Relaxed surfaces of RhTe2 (P-3m1)

Miller indices refer to the conventional cell with roughly a = 3.9 Å, c = 5.5 Å. A slab's termination, or an adsorbate's site, needn't be the most stable one. Unless it was free, the lattice is the bulk crystal's, which may come from another functional.

A (10-10) slab (3 Rh and 6 Te atoms), relaxed in RPBE:
9
Lattice="3.9215 0 0 0 5.4045 0 0 0 23.3964" pbc="T T F"
Te 0 3.788 7.25
Rh 1.961 5.201 8.275
Te 0 1.328 9.225
Te 1.961 4.032 10.566
Rh 0 0 11.698
Te 1.961 1.373 12.83
Te 0 4.076 14.172
Rh 1.961 0.204 15.122
Te 0 1.617 16.147

A (10-10) slab with H added as an adsorbate (1 H, 6 Rh and 12 Te atoms), relaxed in RPBE with the first 10 atoms held:
19
Lattice="3.9215 5.4045 0 -3.9215 5.4045 0 0 0 23.3964" pbc="T T F"
Te 0 3.788 6
Te 0 9.192 6
Rh -1.961 5.201 7.025
Rh 1.961 5.201 7.025
Te 0 1.328 7.975
Te 0 6.733 7.975
Te -1.961 4.032 9.316
Te 1.961 4.032 9.316
Rh 0 0 10.448
Rh 0 5.405 10.448
Te 1.961 6.826 11.529
Te -1.961 6.879 11.511
Te -0.013 4.248 13.02
Te 0.013 9.652 13.02
Rh 1.961 5.802 13.897
Rh -1.961 5.788 13.997
Te -0.014 1.846 14.903
Te 0.014 7.251 14.903
H -1.961 5.034 15.405

A (10-10) slab with H added as an adsorbate (1 H, 6 Rh and 12 Te atoms), relaxed in RPBE with the first 10 atoms held:
19
Lattice="3.9215 5.4045 0 -3.9215 5.4045 0 0 0 23.3964" pbc="T T F"
Te 0 3.788 6
Te 0 9.192 6
Rh -1.961 5.201 7.025
Rh 1.961 5.201 7.025
Te 0 1.328 7.975
Te 0 6.733 7.975
Te -1.961 4.032 9.316
Te 1.961 4.032 9.316
Rh 0 0 10.448
Rh 0 5.405 10.448
Te -1.969 6.755 11.637
Te 1.969 6.755 11.637
Te 0 4.142 12.793
Te 0 9.46 12.938
Rh -1.918 5.521 13.916
Rh 1.918 5.521 13.916
Te 0 7.016 14.893
Te 0 1.102 15.507
H 0 10.529 16.48

A (10-10) slab with N added as an adsorbate (1 N, 6 Rh and 12 Te atoms), relaxed in RPBE with the first 10 atoms held:
19
Lattice="3.9215 5.4045 0 -3.9215 5.4045 0 0 0 23.3964" pbc="T T F"
Te 0 3.788 6
Te 0 9.192 6
Rh -1.961 5.201 7.025
Rh 1.961 5.201 7.025
Te 0 1.328 7.975
Te 0 6.733 7.975
Te -1.961 4.032 9.316
Te 1.961 4.032 9.316
Rh 0 0 10.448
Rh 0 5.405 10.448
Te 1.991 6.784 11.613
Te -1.966 6.786 11.677
Te 0.026 4.145 12.818
Te -0.03 9.447 12.773
Rh 1.99 5.532 13.898
Rh -1.924 5.381 14.089
Te 0.049 6.978 14.921
N -2.697 4.39 15.479
Te -0.183 0.464 15.871

A (10-10) slab with N added as an adsorbate (1 N, 6 Rh and 12 Te atoms), relaxed in RPBE with the first 10 atoms held:
19
Lattice="3.9215 5.4045 0 -3.9215 5.4045 0 0 0 23.3964" pbc="T T F"
Te 0 3.788 6
Te 0 9.192 6
Rh -1.961 5.201 7.025
Rh 1.961 5.201 7.025
Te 0 1.328 7.975
Te 0 6.733 7.975
Te -1.961 4.032 9.316
Te 1.961 4.032 9.316
Rh 0 0 10.448
Rh 0 5.405 10.448
Te -1.961 6.884 11.451
Te 1.961 6.669 11.826
Te 0.025 4.056 12.793
Te -0.025 9.461 12.793
Rh -1.961 5.463 13.709
Rh 1.961 5.322 14.085
Te 0.154 1.212 15.396
Te -0.154 6.617 15.396
N -1.961 5.38 15.679

A (10-10) slab (6 Rh and 12 Te atoms), relaxed in RPBE with the first 10 atoms held:
18
Lattice="3.9215 5.4045 0 -3.9215 5.4045 0 0 0 23.3964" pbc="T T F"
Te 0 3.788 6
Te 0 9.192 6
Rh -1.961 5.201 7.025
Rh 1.961 5.201 7.025
Te 0 1.328 7.975
Te 0 6.733 7.975
Te -1.961 4.032 9.316
Te 1.961 4.032 9.316
Rh 0 0 10.448
Rh 0 5.405 10.448
Te -1.962 6.782 11.583
Te 1.962 6.782 11.585
Te 0.003 4.083 12.919
Te -0.002 9.485 12.927
Rh -1.957 5.607 13.873
Rh 1.959 5.611 13.875
Te 0.004 1.618 14.899
Te -0.002 7.027 14.899
